Relaxed structures from a DFT study of a neutral Sn atom on Si's site in H-covered Si(001)-2×1

They can include metastable forms, forms that only their symmetry keeps from distorting, and reference structures, such as a clean host or a free molecule. Many lattices were held, and may come from another functional. Learned potentials proposed many of the starting structures, and made any amorphous part.

A slab (48 H, 223 Si and 1 Sn atoms), relaxed in r2SCAN+rVV10 with the first 64 atoms held:
272
Lattice="15.3748 0 0 0 15.3748 0 0 0 32.5" pbc="T T F"
H 1.133 1.922 6
H 2.711 1.922 6
H 4.977 1.922 6
H 6.554 1.922 6
H 8.82 1.922 6
H 10.398 1.922 6
H 12.664 1.922 6
H 14.242 1.922 6
H 1.133 5.766 6
H 2.711 5.766 6
H 4.977 5.766 6
H 6.554 5.766 6
H 8.82 5.766 6
H 10.398 5.766 6
H 12.664 5.766 6
H 14.242 5.766 6
H 1.133 9.609 6
H 2.711 9.609 6
H 4.977 9.609 6
H 6.554 9.609 6
H 8.82 9.609 6
H 10.398 9.609 6
H 12.664 9.609 6
H 14.242 9.609 6
H 1.133 13.453 6
H 2.711 13.453 6
H 4.977 13.453 6
H 6.554 13.453 6
H 8.82 13.453 6
H 10.398 13.453 6
H 12.664 13.453 6
H 14.242 13.453 6
Si 0 1.922 6.968
Si 3.844 1.922 6.968
Si 7.687 1.922 6.968
Si 11.531 1.922 6.968
Si 0 5.766 6.968
Si 3.844 5.766 6.968
Si 7.687 5.766 6.968
Si 11.531 5.766 6.968
Si 0 9.609 6.968
Si 3.844 9.609 6.968
Si 7.687 9.609 6.968
Si 11.531 9.609 6.968
Si 0 13.453 6.968
Si 3.844 13.453 6.968
Si 7.687 13.453 6.968
Si 11.531 13.453 6.968
Si 0 0 8.327
Si 3.844 0 8.327
Si 7.687 0 8.327
Si 11.531 0 8.327
Si 0 3.844 8.327
Si 3.844 3.844 8.327
Si 7.687 3.844 8.327
Si 11.531 3.844 8.327
Si 0 7.687 8.327
Si 3.844 7.687 8.327
Si 7.687 7.687 8.327
Si 11.531 7.687 8.327
Si 0 11.531 8.327
Si 3.844 11.531 8.327
Si 7.687 11.531 8.327
Si 11.531 11.531 8.327
Si 1.922 0 9.68
Si 5.766 0 9.686
Si 9.609 0 9.68
Si 13.453 0 9.686
Si 1.922 3.843 9.68
Si 5.766 3.844 9.686
Si 9.609 3.844 9.679
Si 13.453 3.844 9.686
Si 1.922 7.687 9.679
Si 5.766 7.687 9.686
Si 9.609 7.688 9.679
Si 13.453 7.687 9.686
Si 1.922 11.531 9.68
Si 5.766 11.531 9.686
Si 9.609 11.532 9.679
Si 13.453 11.531 9.686
Si 1.922 1.922 11.034
Si 5.766 1.922 11.045
Si 9.61 1.922 11.034
Si 13.453 1.923 11.045
Si 1.923 5.765 11.033
Si 5.766 5.765 11.045
Si 9.61 5.766 11.033
Si 13.453 5.766 11.045
Si 1.923 9.609 11.033
Si 5.766 9.609 11.045
Si 9.61 9.61 11.033
Si 13.453 9.609 11.045
Si 1.923 13.453 11.034
Si 5.766 13.452 11.045
Si 9.61 13.453 11.034
Si 13.453 13.453 11.045
Si 0.007 1.923 12.396
Si 3.838 1.923 12.397
Si 7.695 1.922 12.397
Si 11.524 1.923 12.397
Si 0.007 5.766 12.396
Si 3.838 5.766 12.396
Si 7.695 5.766 12.396
Si 11.524 5.766 12.397
Si 0.007 9.609 12.395
Si 3.838 9.609 12.396
Si 7.695 9.609 12.396
Si 11.524 9.609 12.397
Si 0.007 13.452 12.396
Si 3.838 13.453 12.397
Si 7.695 13.452 12.397
Si 11.524 13.452 12.397
Si 0.01 0 13.752
Si 3.837 0 13.754
Si 7.7 0 13.754
Si 11.522 0 13.754
Si 0.011 3.845 13.754
Si 3.835 3.844 13.754
Si 7.7 3.844 13.755
Si 11.521 3.845 13.755
Si 0.011 7.688 13.754
Si 3.835 7.688 13.754
Si 7.699 7.687 13.755
Si 11.521 7.688 13.755
Si 0.011 11.53 13.754
Si 3.835 11.531 13.755
Si 7.7 11.53 13.755
Si 11.521 11.53 13.755
Si 1.923 0.001 15.129
Si 5.769 0.001 15.092
Si 9.611 0.001 15.134
Si 13.454 0 15.089
Si 1.923 3.846 15.134
Si 5.767 3.845 15.09
Si 9.61 3.845 15.136
Si 13.454 3.846 15.09
Si 1.923 7.688 15.133
Si 5.768 7.688 15.091
Si 9.61 7.688 15.136
Si 13.454 7.688 15.09
Si 1.923 11.53 15.134
Si 5.767 11.531 15.091
Si 9.61 11.531 15.136
Si 13.454 11.53 15.09
Si 5.77 1.924 16.44
Si 13.455 1.923 16.437
Si 5.768 5.766 16.44
Si 13.452 5.768 16.44
Si 5.768 9.609 16.44
Si 13.453 9.608 16.441
Si 5.769 13.453 16.44
Si 13.454 13.452 16.437
Si 1.923 1.921 16.496
Si 9.612 1.923 16.501
Si 1.924 5.767 16.502
Si 9.611 5.767 16.504
Si 1.924 9.609 16.502
Si 9.611 9.609 16.504
Si 1.923 13.455 16.496
Si 9.612 13.454 16.501
Si 3.876 1.921 17.822
Si 7.659 1.925 17.83
Si 11.567 1.925 17.827
Si 15.344 1.921 17.823
Si 3.88 5.767 17.828
Si 7.656 5.767 17.831
Si 11.564 5.769 17.833
Si 15.342 5.767 17.827
Si 3.879 9.608 17.828
Si 7.656 9.609 17.832
Si 11.564 9.607 17.833
Si 15.343 9.609 17.827
Si 3.876 13.456 17.821
Si 7.658 13.451 17.83
Si 11.567 13.452 17.826
Si 15.344 13.455 17.823
Si 3.891 0.001 19.18
Si 7.641 0.001 19.183
Si 11.584 0.001 19.18
Si 15.329 0.001 19.182
Si 3.889 3.84 19.179
Si 7.646 3.847 19.191
Si 11.579 3.845 19.187
Si 15.33 3.842 19.18
Si 3.894 7.688 19.19
Si 7.64 7.688 19.192
Si 11.572 7.688 19.198
Si 15.325 7.688 19.186
Si 3.889 11.536 19.178
Si 7.645 11.529 19.191
Si 11.579 11.531 19.187
Si 15.329 11.534 19.18
Si 1.923 0 20.441
Si 9.615 0.001 20.434
Si 1.922 3.842 20.44
Si 1.92 7.687 20.443
Si 1.923 11.533 20.439
Si 9.615 3.853 20.457
Si 9.601 7.688 20.464
Si 9.615 11.523 20.456
Si 5.763 0.002 20.634
Si 13.455 0.001 20.637
Si 5.76 3.838 20.631
Si 13.458 3.84 20.632
Si 5.768 7.689 20.649
Si 13.452 7.688 20.644
Si 5.76 11.54 20.631
Si 13.457 11.536 20.633
Si 1.923 1.922 21.761
Si 9.615 1.919 21.758
Si 1.919 5.764 21.761
Si 9.606 5.772 21.794
Si 1.92 9.611 21.76
Si 9.606 9.605 21.793
Si 1.923 13.453 21.761
Si 9.615 13.458 21.757
Si 5.763 1.919 22.032
Si 13.456 1.921 22.032
Si 5.751 5.752 22.028
Si 13.457 5.756 22.029
Si 5.751 9.626 22.028
Si 13.457 9.62 22.029
Si 5.763 13.458 22.032
Si 13.456 13.455 22.032
Si 0.113 1.921 23.261
Si 3.73 1.922 23.264
Si 7.802 1.896 23.251
Si 11.422 1.92 23.26
Si 7.77 5.678 23.26
Si 0.112 5.762 23.261
Si 3.724 5.763 23.263
Si 11.436 5.761 23.275
Si 0.112 9.613 23.261
Si 3.724 9.613 23.263
Si 11.437 9.616 23.275
Si 7.771 9.699 23.259
Si 0.114 13.453 23.261
Si 3.731 13.454 23.263
Si 7.802 13.481 23.251
Si 11.422 13.457 23.259
Si 0.718 -0.001 24.48
Si 3.123 0.001 24.482
Si 8.412 0.001 24.479
Si 10.816 0.001 24.481
Si 0.717 3.842 24.482
Si 3.121 3.842 24.483
Si 8.406 3.789 24.48
Si 10.812 3.835 24.484
Si 0.715 7.687 24.477
Si 3.122 7.688 24.478
Si 11.003 7.688 24.544
Si 0.717 11.533 24.481
Si 3.121 11.534 24.483
Si 10.812 11.542 24.484
Si 8.405 11.587 24.479
Sn 8.384 7.689 24.732
H 0.18 -0.001 25.872
H 3.659 0.001 25.875
H 7.867 0.001 25.868
H 11.353 0 25.873
H 0.178 3.841 25.874
H 3.658 3.843 25.876
H 7.865 3.797 25.871
H 11.343 3.824 25.879
H 0.18 7.688 25.87
H 3.656 7.688 25.872
H 11.687 7.688 25.87
H 0.178 11.534 25.873
H 3.658 11.533 25.875
H 7.864 11.58 25.87
H 11.342 11.553 25.879
H 7.749 7.689 26.327

A slab (48 H, 223 Si and 1 Sn atoms), relaxed in r2SCAN+rVV10 with the first 64 atoms held:
272
Lattice="15.3748 0 0 0 15.3748 0 0 0 32.5" pbc="T T F"
H 1.133 1.922 6
H 2.711 1.922 6
H 4.977 1.922 6
H 6.554 1.922 6
H 8.82 1.922 6
H 10.398 1.922 6
H 12.664 1.922 6
H 14.242 1.922 6
H 1.133 5.766 6
H 2.711 5.766 6
H 4.977 5.766 6
H 6.554 5.766 6
H 8.82 5.766 6
H 10.398 5.766 6
H 12.664 5.766 6
H 14.242 5.766 6
H 1.133 9.609 6
H 2.711 9.609 6
H 4.977 9.609 6
H 6.554 9.609 6
H 8.82 9.609 6
H 10.398 9.609 6
H 12.664 9.609 6
H 14.242 9.609 6
H 1.133 13.453 6
H 2.711 13.453 6
H 4.977 13.453 6
H 6.554 13.453 6
H 8.82 13.453 6
H 10.398 13.453 6
H 12.664 13.453 6
H 14.242 13.453 6
Si 0 1.922 6.968
Si 3.844 1.922 6.968
Si 7.687 1.922 6.968
Si 11.531 1.922 6.968
Si 0 5.766 6.968
Si 3.844 5.766 6.968
Si 7.687 5.766 6.968
Si 11.531 5.766 6.968
Si 0 9.609 6.968
Si 3.844 9.609 6.968
Si 7.687 9.609 6.968
Si 11.531 9.609 6.968
Si 0 13.453 6.968
Si 3.844 13.453 6.968
Si 7.687 13.453 6.968
Si 11.531 13.453 6.968
Si 0 0 8.327
Si 3.844 0 8.327
Si 7.687 0 8.327
Si 11.531 0 8.327
Si 0 3.844 8.327
Si 3.844 3.844 8.327
Si 7.687 3.844 8.327
Si 11.531 3.844 8.327
Si 0 7.687 8.327
Si 3.844 7.687 8.327
Si 7.687 7.687 8.327
Si 11.531 7.687 8.327
Si 0 11.531 8.327
Si 3.844 11.531 8.327
Si 7.687 11.531 8.327
Si 11.531 11.531 8.327
Si 1.922 0 9.68
Si 5.766 0 9.686
Si 9.609 0 9.679
Si 13.452 0 9.686
Si 1.922 3.843 9.679
Si 5.766 3.844 9.686
Si 9.609 3.844 9.679
Si 13.453 3.844 9.686
Si 1.922 7.688 9.679
Si 5.766 7.688 9.686
Si 9.609 7.687 9.679
Si 13.453 7.687 9.686
Si 1.922 11.531 9.679
Si 5.765 11.531 9.686
Si 9.609 11.531 9.679
Si 13.452 11.531 9.686
Si 1.923 1.922 11.034
Si 5.766 1.922 11.045
Si 9.609 1.922 11.033
Si 13.452 1.922 11.046
Si 1.922 5.765 11.033
Si 5.766 5.766 11.045
Si 9.609 5.765 11.033
Si 13.452 5.765 11.045
Si 1.922 9.609 11.034
Si 5.766 9.609 11.045
Si 9.609 9.609 11.034
Si 13.453 9.609 11.046
Si 1.924 13.453 11.033
Si 5.766 13.453 11.045
Si 9.608 13.453 11.033
Si 13.452 13.453 11.044
Si 0.007 1.922 12.396
Si 3.838 1.923 12.397
Si 7.694 1.922 12.397
Si 11.523 1.922 12.397
Si 0.007 5.765 12.395
Si 3.837 5.766 12.396
Si 7.694 5.765 12.397
Si 11.523 5.766 12.397
Si 0.008 9.609 12.396
Si 3.838 9.609 12.397
Si 7.695 9.609 12.397
Si 11.523 9.609 12.397
Si 0.007 13.452 12.392
Si 3.838 13.453 12.398
Si 7.695 13.452 12.397
Si 11.523 13.453 12.396
Si 3.835 0.001 13.755
Si 7.698 0 13.755
Si 11.518 -0.001 13.754
Si 0.01 3.844 13.753
Si 3.833 3.845 13.755
Si 7.698 3.844 13.755
Si 11.518 3.844 13.755
Si 0.011 7.686 13.753
Si 3.834 7.687 13.755
Si 7.698 7.687 13.755
Si 11.519 7.687 13.755
Si 0.011 11.533 13.751
Si 3.835 11.53 13.756
Si 7.698 11.53 13.755
Si 11.519 11.531 13.755
Si 0.01 15.372 13.751
Si 1.921 -0.001 15.131
Si 5.767 0.001 15.092
Si 9.607 0 15.137
Si 1.921 3.845 15.134
Si 5.765 3.845 15.091
Si 9.608 3.844 15.137
Si 13.452 3.843 15.088
Si 1.922 7.686 15.134
Si 5.766 7.687 15.091
Si 9.608 7.687 15.137
Si 13.453 7.685 15.088
Si 1.922 11.533 15.132
Si 5.768 11.53 15.093
Si 9.607 11.53 15.137
Si 13.454 11.531 15.086
Si 13.453 15.372 15.086
Si 5.765 1.924 16.441
Si 13.451 1.919 16.432
Si 5.765 5.766 16.441
Si 13.45 5.764 16.439
Si 5.767 9.608 16.442
Si 13.452 9.61 16.433
Si 5.769 13.453 16.442
Si 13.455 13.451 16.436
Si 1.917 1.92 16.497
Si 9.606 1.923 16.505
Si 1.922 5.765 16.503
Si 9.608 5.765 16.506
Si 1.918 9.611 16.497
Si 9.606 9.607 16.505
Si 1.929 13.453 16.502
Si 9.608 13.452 16.504
Si 3.87 1.917 17.822
Si 7.651 1.927 17.836
Si 11.566 1.922 17.823
Si 15.337 1.921 17.823
Si 3.877 5.766 17.831
Si 7.652 5.766 17.834
Si 11.564 5.765 17.832
Si 15.339 5.766 17.828
Si 3.871 9.614 17.822
Si 7.653 9.605 17.837
Si 11.567 9.609 17.823
Si 15.338 9.611 17.824
Si 3.884 13.453 17.834
Si 7.655 13.453 17.836
Si 11.566 13.453 17.825
Si 15.347 13.453 17.822
Si 3.899 0.004 19.191
Si 7.642 0.004 19.193
Si 11.584 0.001 19.18
Si 15.335 -0.001 19.179
Si 3.877 3.835 19.179
Si 7.636 3.85 19.2
Si 11.575 3.839 19.185
Si 15.315 3.842 19.183
Si 3.878 7.697 19.18
Si 7.637 7.682 19.2
Si 11.575 7.692 19.186
Si 15.316 7.69 19.183
Si 3.899 11.528 19.19
Si 7.643 11.529 19.194
Si 11.584 11.531 19.181
Si 15.335 11.533 19.18
Si 1.927 0.001 20.444
Si 9.618 0.005 20.443
Si 1.908 3.84 20.44
Si 1.909 7.693 20.44
Si 1.927 11.532 20.443
Si 9.618 11.527 20.444
Si 9.613 3.846 20.454
Si 9.614 7.686 20.455
Si 5.745 3.832 20.636
Si 13.445 3.845 20.644
Si 5.746 7.7 20.637
Si 13.446 7.687 20.644
Si 13.462 11.536 20.629
Si 13.462 15.37 20.628
Si 5.772 0.007 20.653
Si 5.771 11.524 20.653
Si 1.925 1.923 21.764
Si 9.624 1.923 21.774
Si 1.861 5.766 21.752
Si 9.651 5.766 21.768
Si 1.926 9.611 21.765
Si 9.625 9.609 21.775
Si 1.929 13.454 21.763
Si 9.621 13.454 21.756
Si 13.466 1.912 22.022
Si 5.618 5.766 21.988
Si 13.434 5.765 22.048
Si 13.466 9.62 22.022
Si 5.768 13.453 22.04
Si 13.463 13.454 22.026
Si 5.776 1.929 22.061
Si 5.775 9.604 22.063
Si 0.113 1.916 23.26
Si 3.729 1.924 23.273
Si 7.826 1.884 23.285
Si 11.447 1.906 23.26
Si 0.081 5.765 23.272
Si 3.644 5.766 23.252
Si 11.419 5.765 23.295
Si 0.114 9.616 23.26
Si 3.729 9.608 23.275
Si 7.826 9.647 23.286
Si 11.447 9.625 23.26
Si 0.118 13.452 23.261
Si 3.734 13.452 23.269
Si 7.811 13.452 23.253
Si 11.433 13.452 23.254
Sn 7.708 5.765 23.467
Si 3.122 -0.001 24.486
Si 0.696 3.84 24.484
Si 3.097 3.842 24.485
Si 10.888 3.809 24.515
Si 0.693 7.692 24.484
Si 3.095 7.689 24.486
Si 10.888 7.722 24.515
Si 0.719 11.534 24.484
Si 3.122 11.532 24.489
Si 10.83 11.541 24.483
Si 8.426 11.563 24.484
Si 8.426 15.342 24.482
Si 0.718 15.373 24.482
Si 10.829 15.365 24.481
Si 8.502 3.654 24.665
Si 8.502 7.877 24.664
H 3.658 -0.002 25.879
H 0.152 3.831 25.875
H 11.502 3.801 25.876
H 3.645 3.867 25.873
H 0.149 7.7 25.873
H 3.641 7.665 25.875
H 11.502 7.729 25.876
H 0.178 11.531 25.875
H 3.659 11.531 25.882
H 11.372 11.546 25.874
H 7.887 11.557 25.876
H 7.886 15.345 25.874
H 0.178 15.372 25.874
H 11.373 15.36 25.871
H 8.032 3.523 26.075
H 8.033 8.006 26.074

A slab (48 H, 223 Si and 1 Sn atoms), relaxed in r2SCAN+rVV10 with the first 64 atoms held:
272
Lattice="15.3748 0 0 0 15.3748 0 0 0 32.5" pbc="T T F"
H 1.133 1.922 6
H 2.711 1.922 6
H 4.977 1.922 6
H 6.554 1.922 6
H 8.82 1.922 6
H 10.398 1.922 6
H 12.664 1.922 6
H 14.242 1.922 6
H 1.133 5.766 6
H 2.711 5.766 6
H 4.977 5.766 6
H 6.554 5.766 6
H 8.82 5.766 6
H 10.398 5.766 6
H 12.664 5.766 6
H 14.242 5.766 6
H 1.133 9.609 6
H 2.711 9.609 6
H 4.977 9.609 6
H 6.554 9.609 6
H 8.82 9.609 6
H 10.398 9.609 6
H 12.664 9.609 6
H 14.242 9.609 6
H 1.133 13.453 6
H 2.711 13.453 6
H 4.977 13.453 6
H 6.554 13.453 6
H 8.82 13.453 6
H 10.398 13.453 6
H 12.664 13.453 6
H 14.242 13.453 6
Si 0 1.922 6.968
Si 3.844 1.922 6.968
Si 7.687 1.922 6.968
Si 11.531 1.922 6.968
Si 0 5.766 6.968
Si 3.844 5.766 6.968
Si 7.687 5.766 6.968
Si 11.531 5.766 6.968
Si 0 9.609 6.968
Si 3.844 9.609 6.968
Si 7.687 9.609 6.968
Si 11.531 9.609 6.968
Si 0 13.453 6.968
Si 3.844 13.453 6.968
Si 7.687 13.453 6.968
Si 11.531 13.453 6.968
Si 0 0 8.327
Si 3.844 0 8.327
Si 7.687 0 8.327
Si 11.531 0 8.327
Si 0 3.844 8.327
Si 3.844 3.844 8.327
Si 7.687 3.844 8.327
Si 11.531 3.844 8.327
Si 0 7.687 8.327
Si 3.844 7.687 8.327
Si 7.687 7.687 8.327
Si 11.531 7.687 8.327
Si 0 11.531 8.327
Si 3.844 11.531 8.327
Si 7.687 11.531 8.327
Si 11.531 11.531 8.327
Si 1.922 0 9.68
Si 5.765 0 9.686
Si 9.609 0 9.68
Si 13.453 0.002 9.685
Si 1.922 3.844 9.68
Si 5.765 3.844 9.686
Si 9.609 3.844 9.68
Si 13.453 3.844 9.686
Si 1.922 7.687 9.68
Si 5.765 7.687 9.686
Si 9.609 7.687 9.68
Si 13.453 7.687 9.686
Si 1.922 11.531 9.68
Si 5.765 11.531 9.686
Si 9.609 11.53 9.68
Si 13.453 11.529 9.685
Si 1.922 1.922 11.034
Si 5.765 1.922 11.045
Si 9.609 1.922 11.034
Si 13.453 1.923 11.045
Si 1.922 5.765 11.034
Si 5.765 5.765 11.045
Si 9.609 5.765 11.034
Si 13.453 5.765 11.045
Si 1.922 9.609 11.034
Si 5.765 9.609 11.045
Si 9.609 9.609 11.034
Si 13.453 9.608 11.046
Si 1.922 13.453 11.034
Si 5.765 13.453 11.044
Si 9.609 13.452 11.033
Si 13.453 13.453 11.039
Si 0.007 1.922 12.397
Si 3.837 1.923 12.397
Si 7.694 1.922 12.397
Si 11.524 1.922 12.397
Si 0.007 5.765 12.396
Si 3.837 5.766 12.396
Si 7.694 5.765 12.397
Si 11.524 5.765 12.396
Si 0.007 9.608 12.397
Si 3.837 9.609 12.397
Si 7.694 9.609 12.397
Si 11.524 9.608 12.398
Si 0.003 13.452 12.392
Si 3.838 13.453 12.396
Si 7.693 13.452 12.395
Si 11.527 13.452 12.392
Si 3.834 0 13.753
Si 7.696 -0.001 13.753
Si 0.01 3.844 13.756
Si 3.833 3.844 13.755
Si 7.697 3.843 13.755
Si 11.52 3.844 13.755
Si 0.01 7.685 13.755
Si 3.833 7.687 13.755
Si 7.698 7.687 13.755
Si 11.52 7.685 13.756
Si 0.007 11.533 13.751
Si 3.834 11.531 13.754
Si 7.696 11.531 13.753
Si 11.523 11.533 13.751
Si 0.007 15.372 13.751
Si 11.523 15.372 13.751
Si 5.765 0 15.092
Si 13.452 -0.001 15.091
Si 1.921 3.844 15.135
Si 5.764 3.843 15.091
Si 9.607 3.844 15.135
Si 13.452 3.843 15.092
Si 1.922 7.686 15.135
Si 5.765 7.687 15.091
Si 9.608 7.686 15.135
Si 13.453 7.685 15.092
Si 1.918 11.535 15.128
Si 5.765 11.53 15.092
Si 9.611 11.535 15.127
Si 13.452 11.528 15.091
Si 1.918 15.37 15.127
Si 9.611 15.369 15.128
Si 5.764 1.922 16.441
Si 13.451 1.922 16.442
Si 5.764 5.765 16.441
Si 13.452 5.764 16.443
Si 5.764 9.608 16.442
Si 13.452 9.605 16.442
Si 5.764 13.453 16.443
Si 13.451 13.451 16.438
Si 1.914 1.914 16.491
Si 9.614 1.914 16.491
Si 1.924 5.765 16.505
Si 9.604 5.765 16.506
Si 1.914 9.616 16.491
Si 9.614 9.616 16.491
Si 1.924 13.452 16.501
Si 9.604 13.452 16.501
Si 3.863 1.912 17.817
Si 7.665 1.912 17.817
Si 11.56 1.922 17.829
Si 15.342 1.923 17.829
Si 3.879 5.765 17.835
Si 7.648 5.765 17.836
Si 11.561 5.764 17.831
Si 15.342 5.764 17.831
Si 3.862 9.618 17.816
Si 7.665 9.618 17.817
Si 11.56 9.606 17.828
Si 15.342 9.607 17.829
Si 3.877 13.453 17.835
Si 7.65 13.452 17.836
Si 11.559 13.451 17.823
Si 15.344 13.452 17.823
Si 3.892 0.001 19.194
Si 7.636 0.001 19.194
Si 3.873 3.826 19.174
Si 7.654 3.826 19.175
Si 11.572 3.844 19.191
Si 15.331 3.844 19.192
Si 3.873 7.704 19.174
Si 7.653 7.704 19.175
Si 11.571 7.684 19.191
Si 15.331 7.685 19.191
Si 3.891 11.529 19.193
Si 7.635 11.528 19.194
Si 11.572 11.532 19.181
Si 15.329 11.533 19.181
Si 11.572 15.371 19.181
Si 15.33 15.372 19.181
Si 1.92 0.002 20.448
Si 9.607 0.001 20.448
Si 1.919 11.53 20.448
Si 9.607 11.528 20.448
Si 1.921 3.848 20.464
Si 9.607 3.848 20.464
Si 1.92 7.681 20.465
Si 9.607 7.681 20.464
Si 5.763 3.724 20.578
Si 13.451 3.841 20.638
Si 13.451 7.688 20.637
Si 5.762 7.806 20.577
Si 13.45 11.539 20.624
Si 13.451 15.364 20.624
Si 5.763 11.541 20.659
Si 5.763 15.363 20.66
Si 1.913 1.922 21.774
Si 9.613 1.921 21.773
Si 1.888 5.764 21.804
Si 9.637 5.764 21.804
Si 1.913 9.609 21.773
Si 9.613 9.608 21.774
Si 1.918 13.453 21.765
Si 9.607 13.452 21.764
Si 13.45 1.905 22.013
Si 13.451 5.764 22.031
Si 13.45 9.623 22.013
Si 5.762 13.452 22.049
Si 13.449 13.452 22.029
Si 5.763 1.896 22.064
Sn 5.762 5.765 22.125
Si 5.762 9.634 22.064
Si 0.089 1.907 23.256
Si 3.711 1.931 23.288
Si 7.815 1.931 23.286
Si 11.437 1.906 23.256
Si 0.073 5.764 23.286
Si 11.454 5.764 23.284
Si 0.089 9.623 23.255
Si 3.71 9.599 23.287
Si 7.815 9.598 23.286
Si 11.437 9.623 23.256
Si 11.419 13.45 23.261
Si 0.105 13.451 23.261
Si 3.723 13.451 23.271
Si 7.801 13.451 23.27
Si 3.572 5.765 23.429
Si 7.953 5.764 23.428
Si 0.628 3.82 24.505
Si 10.9 3.819 24.504
Si 0.627 7.71 24.505
Si 10.899 7.709 24.504
Si 0.703 11.534 24.484
Si 3.108 11.532 24.49
Si 8.414 11.531 24.489
Si 10.819 11.533 24.485
Si 0.703 15.369 24.484
Si 3.108 15.371 24.489
Si 8.414 15.371 24.488
Si 10.82 15.369 24.483
Si 3.023 3.798 24.567
Si 8.503 3.798 24.566
Si 3.023 7.731 24.566
Si 8.502 7.73 24.567
H 0.041 3.805 25.878
H 11.487 3.806 25.876
H 0.041 7.725 25.877
H 11.486 7.723 25.876
H 0.161 11.532 25.875
H 3.639 11.533 25.886
H 7.884 11.534 25.885
H 11.36 11.534 25.876
H 0.161 15.369 25.875
H 3.638 15.368 25.884
H 7.884 15.366 25.884
H 11.361 15.367 25.873
H 3.546 3.764 25.964
H 7.982 3.762 25.964
H 3.544 7.767 25.964
H 7.98 7.764 25.964
